Relaxed structures: P4/nmm SnO(001) on R-3m KPrO2(10-14)

2 cells of SnO(001) on 1 of KPrO2(10-14), with [100] along [1-210]; the film is strained by −1.2% and −4.0% in the plane and +2.2% along its normal. The learned potential PET-MAD placed the film on the substrate, for up to three pairs of terminations. DFT then relaxed up to 6 Å on each side of the interface, with the rest of the substrate held and the rest of the film rigid, and the same atoms of each slab alone.

The interface (7 K, 34 O, 7 Pr and 20 Sn atoms), relaxed in r2SCAN+rVV10:
68
Lattice="3.6471 0 0 0 7.5 0 0 0 56" pbc="T T F"
K 0.005 4.317 7.067
Pr 3.644 0.465 7.245
O 1.821 6.493 7.179
O 1.822 2.133 7.433
O 0.001 0.746 9.595
Pr 1.82 2.377 9.803
K 1.826 6.088 9.858
O 0 3.954 10.045
O 1.823 2.56 12.297
K 0 0.406 12.486
Pr 0 4.156 12.486
O 1.823 5.753 12.675
O 0 4.333 14.911
K 1.823 2.18 15.1
Pr 1.823 5.93 15.1
O 0 0.026 15.289
O 1.823 6.107 17.524
Pr 0 0.203 17.714
K 0 3.953 17.714
O 1.823 1.8 17.903
O 3.646 0.377 20.143
K 1.822 5.733 20.325
Pr 1.822 1.951 20.366
O 3.646 3.587 20.57
O 1.821 2.154 22.736
Pr 3.644 3.809 22.895
O 1.821 5.299 23.016
K 0.001 7.475 23.005
Sn 3.589 0.066 26.62
Sn 3.59 3.805 26.607
O 1.766 0.062 27.839
O 3.59 1.94 27.781
O 1.767 3.809 27.814
O 3.589 5.68 27.756
Sn 1.766 1.94 28.987
Sn 1.766 5.681 28.974
Sn 3.59 0.061 31.532
Sn 3.59 3.811 31.532
O 1.766 0.061 32.741
O 3.59 1.936 32.69
O 1.766 3.811 32.741
O 3.59 5.686 32.69
Sn 1.767 1.935 33.9
Sn 1.767 5.685 33.9
Sn 3.59 0.061 36.407
Sn 3.59 3.811 36.407
O 1.766 0.061 37.615
O 3.59 1.936 37.564
O 1.766 3.811 37.615
O 3.59 5.686 37.564
Sn 1.767 1.935 38.775
Sn 1.767 5.685 38.775
Sn 3.59 0.061 41.282
Sn 3.59 3.811 41.282
O 3.59 1.936 42.439
O 3.59 5.686 42.439
O 1.766 0.061 42.49
O 1.766 3.811 42.49
Sn 1.767 1.935 43.649
Sn 1.767 5.685 43.649
Sn 3.585 0.064 46.271
Sn 3.585 3.814 46.271
O 3.583 1.94 47.425
O 3.583 5.69 47.425
O 1.76 0.064 47.482
O 1.76 3.814 47.482
Sn 1.76 1.938 48.65
Sn 1.76 5.688 48.65

The strained slab of P4/nmm SnO(001) alone (20 O and 20 Sn atoms), relaxed in r2SCAN+rVV10:
40
Lattice="3.6471 0 0 0 7.5 0 0 0 35.84" pbc="T T F"
Sn 3.585 0.065 6.899
Sn 3.585 3.815 6.899
O 1.761 0.065 8.117
O 3.585 1.94 8.058
O 1.761 3.815 8.117
O 3.585 5.69 8.058
Sn 1.762 1.94 9.272
Sn 1.762 5.69 9.272
Sn 3.589 0.063 11.863
Sn 3.589 3.813 11.863
O 3.589 1.938 13.02
O 3.589 5.688 13.02
O 1.765 0.062 13.072
O 1.765 3.812 13.072
Sn 1.766 1.937 14.23
Sn 1.766 5.687 14.23
Sn 3.589 0.063 16.738
Sn 3.589 3.813 16.738
O 1.765 0.062 17.946
O 3.589 1.938 17.895
O 1.765 3.812 17.946
O 3.589 5.688 17.895
Sn 1.766 1.937 19.105
Sn 1.766 5.687 19.105
Sn 3.589 0.063 21.612
Sn 3.589 3.813 21.612
O 1.765 0.062 22.821
O 3.589 1.938 22.77
O 1.765 3.812 22.821
O 3.589 5.688 22.77
Sn 1.766 1.937 23.98
Sn 1.766 5.687 23.98
Sn 3.584 0.066 26.602
Sn 3.584 3.816 26.602
O 1.759 0.066 27.812
O 3.582 1.941 27.755
O 1.759 3.816 27.812
O 3.582 5.691 27.755
Sn 1.76 1.94 28.981
Sn 1.76 5.69 28.981
